Relaxed crystal structures

Cr4Ru3Pt9 (I4/mmm), relaxed in PBE:
{"group": "I4/mmm", "cell": {"a": 7.716, "c": 7.819}, "sites": [["Ru", "2a", 0, 0, 0], ["Pt", "2b", 0, 0, 0.5], ["Ru", "4c", 0, 0.5, 0], ["Cr", "8h", 0.2462, 0.2462, 0], ["Pt", "16n", 0, 0.2515, 0.2468]]}
